Relaxed structures from a DFT study of Ta at the Σ3 (112)[1-10] symmetric tilt grain boundary in fcc Cu

They can include metastable forms and reference structures, such as a clean host or a free molecule. Learned potentials proposed many of the starting structures, and made any amorphous part.

A bicrystal and its third vector (Cu231Ta), relaxed in r2SCAN:
232
Lattice="5.0567 6.1932 -0.0014 -5.0567 6.1932 -0.0014 0 -0.0094 42.5673" pbc="T T T"
Cu -0.007 0.109 0.921
Cu -1.272 4.198 0.866
Cu 1.257 4.199 0.867
Cu -2.536 6.302 0.92
Cu -0.008 6.302 0.921
Cu 2.521 6.303 0.92
Cu -1.272 10.392 0.867
Cu 1.257 10.391 0.864
Cu -0.008 2.373 2.022
Cu -2.536 8.566 2.02
Cu -0.007 8.567 2.022
Cu 2.521 8.567 2.022
Cu -3.799 6.618 2.953
Cu -1.272 6.618 2.954
Cu 1.257 6.618 2.953
Cu 3.785 6.618 2.953
Cu -2.536 4.532 3.239
Cu -0.008 4.531 3.242
Cu 2.521 4.531 3.242
Cu -0.007 10.724 3.241
Cu -1.272 2.561 4.21
Cu 1.258 2.561 4.207
Cu -1.272 8.754 4.207
Cu 1.257 8.754 4.208
Cu -0.008 0.503 5.025
Cu -2.536 6.697 5.028
Cu -0.006 6.696 5.025
Cu 2.521 6.696 5.025
Cu -1.273 4.631 5.559
Cu 1.257 4.631 5.558
Cu -1.271 10.824 5.558
Cu 1.258 10.824 5.557
Cu -0.006 2.591 6.392
Cu -2.536 8.786 6.396
Cu -0.008 8.784 6.392
Cu 2.521 8.785 6.395
Cu -3.8 6.71 7.152
Cu -1.271 6.71 7.153
Cu 1.258 6.71 7.154
Cu 3.785 6.71 7.154
Cu -2.536 4.646 7.804
Cu -0.008 4.647 7.799
Cu 2.521 4.648 7.803
Cu -0.006 10.84 7.799
Cu -1.269 2.59 8.579
Cu 1.256 2.59 8.58
Cu -1.27 8.784 8.58
Cu 1.255 8.783 8.578
Cu -0.007 0.518 9.316
Cu -2.535 6.712 9.313
Cu -0.007 6.711 9.316
Cu 2.521 6.714 9.319
Cu -1.271 4.649 10.014
Cu 1.257 4.65 10.009
Cu 3.786 4.65 10.01
Cu 1.257 10.843 10.012
Cu -0.007 2.587 10.767
Cu -2.535 8.779 10.764
Cu -0.007 8.78 10.767
Cu 2.521 8.78 10.758
Cu -3.799 6.714 11.492
Cu -1.271 6.714 11.493
Cu 1.257 6.714 11.497
Cu 3.786 6.713 11.497
Cu -2.535 4.649 12.206
Cu -0.005 4.648 12.207
Cu 2.521 4.646 12.204
Cu -0.009 10.841 12.207
Cu -1.277 2.585 12.953
Cu 1.257 2.584 12.957
Cu -1.271 8.778 12.957
Cu 1.263 8.778 12.952
Cu -0.008 0.519 13.678
Cu -2.535 6.713 13.674
Cu -0.006 6.713 13.678
Cu 2.521 6.706 13.68
Cu -3.799 4.648 14.39
Cu -1.272 4.648 14.39
Cu 1.26 4.647 14.399
Cu 3.783 4.647 14.401
Cu -0.015 2.586 15.147
Cu 0.001 8.779 15.147
Cu -2.535 8.775 15.151
Cu 2.522 8.764 15.152
Cu -3.798 6.716 15.854
Cu -1.273 6.716 15.855
Cu 1.253 6.717 15.868
Cu 3.79 6.717 15.868
Cu -2.535 4.627 16.555
Cu -0.016 4.651 16.572
Cu 2.522 4.656 16.583
Cu 0.003 10.844 16.572
Cu -1.277 2.574 17.381
Cu 1.256 2.59 17.358
Cu -1.269 8.783 17.358
Cu 1.264 8.767 17.38
Cu 0.003 0.545 18.039
Cu -2.535 6.677 18.03
Cu -0.017 6.739 18.039
Cu 2.522 6.718 18.045
Cu -1.285 4.604 18.74
Cu 1.229 4.648 18.744
Cu -1.242 10.841 18.744
Cu 1.272 10.798 18.739
Cu -0.055 2.598 19.721
Ta -2.535 8.74 19.74
Cu 0.042 8.791 19.721
Cu 2.522 8.78 19.704
Cu -3.853 6.577 20.183
Cu -1.217 6.577 20.184
Cu 1.271 6.666 20.189
Cu 3.772 6.666 20.189
Cu -1.285 4.271 21.172
Cu 1.222 4.332 21.165
Cu -1.235 10.525 21.165
Cu 1.271 10.464 21.17
Cu -1.28 2.062 22.204
Cu 1.249 2.082 22.162
Cu -2.535 6.166 22.219
Cu 2.522 6.159 22.234
Cu -1.262 8.275 22.162
Cu 1.267 8.255 22.203
Cu -0.012 6.174 22.251
Cu -0.001 12.368 22.251
Cu -2.535 3.906 23.345
Cu -0.016 3.904 23.338
Cu 2.522 3.899 23.323
Cu 0.003 10.098 23.338
Cu -3.796 5.857 24.273
Cu -1.274 5.857 24.273
Cu 1.256 5.853 24.268
Cu 3.787 5.853 24.27
Cu -0.007 1.752 24.569
Cu -2.535 7.94 24.561
Cu -0.007 7.945 24.569
Cu 2.522 7.941 24.574
Cu -1.27 3.722 25.533
Cu 1.261 3.721 25.521
Cu -1.274 9.914 25.521
Cu 1.257 9.915 25.531
Cu -2.535 5.776 26.348
Cu -0.006 5.779 26.345
Cu 2.522 5.785 26.341
Cu -0.007 11.972 26.345
Cu -1.27 1.651 26.885
Cu 1.258 1.651 26.88
Cu -1.271 7.844 26.881
Cu 1.257 7.844 26.883
Cu -2.535 3.687 27.717
Cu -0.004 3.691 27.712
Cu 2.522 3.691 27.713
Cu -0.009 9.884 27.712
Cu -3.798 5.764 28.475
Cu -1.272 5.764 28.475
Cu 1.259 5.763 28.47
Cu 3.784 5.763 28.471
Cu -0.007 1.634 29.121
Cu -2.535 7.828 29.124
Cu -0.007 7.827 29.121
Cu 2.522 7.826 29.126
Cu -1.27 3.691 29.9
Cu 1.257 3.691 29.899
Cu -1.271 9.884 29.899
Cu 1.257 9.884 29.898
Cu -2.535 5.761 30.64
Cu -0.006 5.762 30.633
Cu 2.522 5.76 30.637
Cu -0.008 11.956 30.633
Cu -1.271 1.631 31.333
Cu 1.257 1.631 31.331
Cu -1.271 7.825 31.331
Cu 1.257 7.824 31.332
Cu -2.535 3.693 32.085
Cu -0.007 3.694 32.085
Cu 2.521 3.692 32.087
Cu -0.007 9.888 32.085
Cu -3.801 5.759 32.814
Cu -1.27 5.759 32.814
Cu 1.257 5.759 32.813
Cu 3.785 5.759 32.814
Cu -0.007 1.632 33.523
Cu -2.535 7.823 33.523
Cu -0.007 7.825 33.524
Cu 2.521 7.824 33.524
Cu -1.271 3.694 34.278
Cu 1.257 3.694 34.277
Cu -1.272 9.887 34.277
Cu 1.257 9.887 34.276
Cu -2.536 5.757 34.993
Cu -0.006 5.759 34.994
Cu 2.521 5.759 34.996
Cu -0.008 11.952 34.994
Cu -1.272 1.632 35.709
Cu 1.258 1.632 35.707
Cu -1.272 7.825 35.707
Cu 1.257 7.825 35.707
Cu -2.536 3.696 36.482
Cu -0.007 3.696 36.48
Cu 2.521 3.697 36.483
Cu -0.007 9.889 36.48
Cu -3.799 5.755 37.172
Cu -1.272 5.756 37.172
Cu 1.257 5.756 37.172
Cu 3.785 5.756 37.174
Cu -0.007 1.634 37.88
Cu -2.536 7.827 37.881
Cu -0.007 7.828 37.88
Cu 2.521 7.826 37.88
Cu -1.272 3.695 38.706
Cu 1.257 3.695 38.706
Cu -1.271 9.889 38.705
Cu 1.257 9.889 38.705
Cu -2.536 5.748 39.334
Cu -0.008 5.748 39.332
Cu 2.521 5.747 39.336
Cu -0.007 11.941 39.332
Cu -1.272 1.634 40.041
Cu 1.257 1.634 40.04
Cu -1.271 7.827 40.04
Cu 1.257 7.827 40.039
Cu -2.536 3.658 41.009
Cu -0.007 3.659 41.008
Cu 2.521 3.658 41.01
Cu -0.007 9.852 41.008
Cu -3.799 5.787 41.452
Cu -1.272 5.787 41.452
Cu 1.256 5.787 41.451
Cu 3.786 5.787 41.453
Cu -1.272 1.954 42.428
Cu 1.256 1.954 42.427
Cu -1.27 8.147 42.427
Cu 1.257 8.147 42.426

A bicrystal and its third vector (Cu115Ta), relaxed in r2SCAN:
116
Lattice="5.0567 0 0 2.5284 6.1932 -0.0047 0.0002 -0.0327 42.6027" pbc="T T T"
Cu 2.528 0.032 0.93
Cu 5.056 0.032 0.93
Cu 3.792 4.121 0.851
Cu 6.32 4.121 0.851
Cu 2.528 2.305 2.017
Cu 5.056 2.306 2.016
Cu 1.264 0.37 2.962
Cu 3.792 0.37 2.961
Cu 2.528 4.476 3.214
Cu 5.056 4.476 3.216
Cu 1.263 2.519 4.2
Cu 3.792 2.519 4.2
Cu 2.528 0.471 5.03
Cu 5.056 0.471 5.027
Cu 3.791 4.598 5.538
Cu 6.321 4.598 5.538
Cu 2.527 2.565 6.386
Cu 5.056 2.564 6.386
Cu 1.262 0.492 7.15
Cu 3.793 0.492 7.15
Cu 2.527 4.624 7.789
Cu 5.056 4.622 7.784
Cu 1.263 2.569 8.571
Cu 3.791 2.569 8.571
Cu 2.527 0.5 9.305
Cu 5.056 0.499 9.312
Cu 3.793 4.632 10.001
Cu 6.318 4.632 10.001
Cu 2.527 2.571 10.757
Cu 5.056 2.571 10.754
Cu 1.265 0.507 11.486
Cu 3.79 0.507 11.486
Cu 2.527 4.637 12.197
Cu 5.056 4.636 12.199
Cu 1.26 2.575 12.944
Cu 3.794 2.575 12.944
Cu 2.527 0.507 13.668
Cu 5.056 0.511 13.669
Cu 3.794 4.642 14.391
Cu 6.317 4.642 14.391
Cu 2.527 2.571 15.118
Cu 5.055 2.579 15.143
Cu 1.267 0.52 15.856
Cu 3.787 0.52 15.856
Cu 2.527 4.634 16.55
Cu 5.056 4.656 16.586
Cu 1.27 2.581 17.346
Cu 3.784 2.581 17.346
Cu 5.055 0.5 18.019
Cu 2.527 0.54 18.066
Cu 3.779 4.618 18.753
Cu 6.333 4.617 18.753
Ta 5.056 2.519 19.74
Cu 2.528 2.583 19.768
Cu 1.291 0.367 20.222
Cu 3.763 0.367 20.222
Cu 3.787 4.291 21.22
Cu 6.325 4.291 21.22
Cu 1.273 2.05 22.198
Cu 3.782 2.05 22.198
Cu 5.056 6.142 22.305
Cu 2.527 6.166 22.304
Cu 2.528 3.87 23.385
Cu 5.056 3.854 23.373
Cu 3.793 5.794 24.33
Cu 6.319 5.794 24.33
Cu 2.528 1.691 24.584
Cu 5.056 1.691 24.592
Cu 3.793 3.646 25.567
Cu 6.319 3.646 25.567
Cu 2.528 5.699 26.397
Cu 5.056 5.686 26.399
Cu 1.265 1.565 26.908
Cu 3.79 1.565 26.908
Cu 2.528 3.6 27.749
Cu 5.056 3.592 27.755
Cu 3.792 5.667 28.518
Cu 6.32 5.666 28.518
Cu 2.528 1.538 29.155
Cu 5.056 1.533 29.156
Cu 3.791 3.59 29.939
Cu 6.321 3.59 29.939
Cu 2.528 5.657 30.677
Cu 5.056 5.661 30.677
Cu 1.263 1.527 31.368
Cu 3.793 1.527 31.368
Cu 2.528 3.587 32.126
Cu 5.056 3.588 32.124
Cu 3.792 5.651 32.853
Cu 6.321 5.651 32.853
Cu 2.528 1.521 33.56
Cu 5.056 1.521 33.561
Cu 3.792 3.581 34.317
Cu 6.32 3.581 34.317
Cu 2.528 5.643 35.033
Cu 5.056 5.644 35.032
Cu 1.264 1.516 35.745
Cu 3.792 1.516 35.745
Cu 2.528 3.577 36.52
Cu 5.056 3.579 36.521
Cu 3.792 5.636 37.21
Cu 6.321 5.636 37.21
Cu 2.528 1.511 37.918
Cu 5.056 1.513 37.917
Cu 3.792 3.573 38.744
Cu 6.321 3.573 38.744
Cu 2.528 5.625 39.371
Cu 5.056 5.624 39.372
Cu 1.264 1.51 40.076
Cu 3.792 1.51 40.076
Cu 2.528 3.535 41.045
Cu 5.056 3.534 41.045
Cu 3.792 5.666 41.49
Cu 6.321 5.666 41.49
Cu 1.264 1.826 42.462
Cu 3.792 1.826 42.462
